Relaxed point defects in HfAl (P4/mmm)

Each is one defect in a periodic cell, named by the atoms that it adds and removes. Nearby atoms may have rearranged, and its site needn't be the most stable one. Unless it was free, the lattice is the bulk crystal's, which may come from another functional.

One Hf vacancy (Al24Hf23), relaxed in r2SCAN:
47
Lattice="-5.9817 0 8.3149 2.9909 -8.9726 -4.1575 5.9817 2.9909 8.3149" pbc="T T T"
Al 1.495 -4.486 -2.079
Al 1.496 -7.47 -2.05
Hf 3.007 -5.999 -0.001
Hf 0.009 -5.931 0.016
Al 1.466 -7.466 2.093
Al 4.516 -7.463 2.101
Al -1.495 -4.486 2.079
Al 1.496 -4.471 2.088
Al 4.503 -4.491 2.088
Al -1.498 -1.491 2.104
Al 1.482 -1.489 2.099
Hf -0.011 -5.984 4.135
Hf 2.961 -0.003 4.128
Hf -2.986 -6.111 4.152
Hf 3.03 -5.98 4.181
Hf 6.107 -5.974 4.155
Hf 0.003 -2.965 4.154
Hf 3.004 -2.992 4.17
Hf 6.007 -2.987 4.154
Hf -2.991 0 4.157
Hf -0.013 0.007 4.249
Al -1.506 -4.51 6.231
Al 1.482 -4.486 6.223
Al 4.536 -4.478 6.23
Al -1.545 -1.504 6.242
Al 1.509 -1.495 6.249
Al 4.497 -1.471 6.242
Al 4.488 1.493 6.218
Al -1.498 -7.474 6.254
Hf 3.004 -5.988 8.224
Hf 0.03 -5.979 8.344
Hf -3.016 -2.995 8.318
Hf -0.013 -2.99 8.302
Hf 2.988 -3.017 8.319
Hf -3.116 -0.008 8.318
Hf -0.039 -0.002 8.292
Hf 3.002 0.003 8.337
Hf 5.977 0.13 8.32
Al 1.509 -4.492 10.373
Al 4.488 -4.491 10.368
Al -1.512 -1.491 10.385
Al 1.494 -1.511 10.384
Al -1.525 1.482 10.371
Al 1.525 1.484 10.379
Hf 2.982 -0.051 12.456
Hf -0.016 0.017 12.474
Al 1.495 1.488 14.522

One Al vacancy (Al23Hf24), relaxed in r2SCAN:
47
Lattice="-5.9817 0 8.3149 2.9909 -8.9726 -4.1575 5.9817 2.9909 8.3149" pbc="T T T"
Hf 2.982 -5.984 -0.054
Hf -0.011 -5.982 0.041
Hf -0.014 -0.002 0.054
Al 4.492 -7.483 2.011
Al 4.497 -4.498 2.044
Al -1.502 -7.472 2.146
Al 1.495 -7.477 2.079
Al -1.514 -4.488 2.105
Al 1.491 -4.486 2.072
Al 1.483 -1.555 2.074
Hf 3.007 -5.981 4.102
Hf 5.969 -5.998 4.109
Hf 3.011 -2.991 4.133
Hf 5.99 -2.996 4.132
Hf -0.014 -0.012 4.11
Hf 2.992 0.001 4.082
Hf -2.992 -5.983 4.233
Hf 0.014 -5.97 4.205
Hf 0 -2.991 4.157
Hf -3.007 -0.001 4.213
Al 1.546 -4.465 6.231
Al 4.5 -4.494 6.231
Al 7.39 -4.502 6.242
Al -1.483 -4.427 6.241
Al -1.491 -1.496 6.243
Al 1.514 -1.493 6.21
Al 4.479 -1.494 6.226
Al 7.431 -1.479 6.247
Al 4.472 1.502 6.223
Al -4.497 -1.483 6.271
Hf 0.014 -5.98 8.261
Hf -2.991 -2.991 8.315
Hf 0.028 -2.99 8.319
Hf 3.012 -2.989 8.335
Hf 0.011 0 8.274
Hf 2.97 -0.002 8.294
Hf 5.954 0 8.311
Hf 3.004 -5.965 8.363
Hf -2.982 0.002 8.369
Al 1.51 -4.493 10.407
Al -1.449 -1.511 10.383
Al 1.503 -1.496 10.403
Al -1.408 1.511 10.388
Al 1.482 1.503 10.399
Al 4.436 1.475 10.399
Hf -0.008 0.005 12.498
Hf 2.971 0.001 12.497
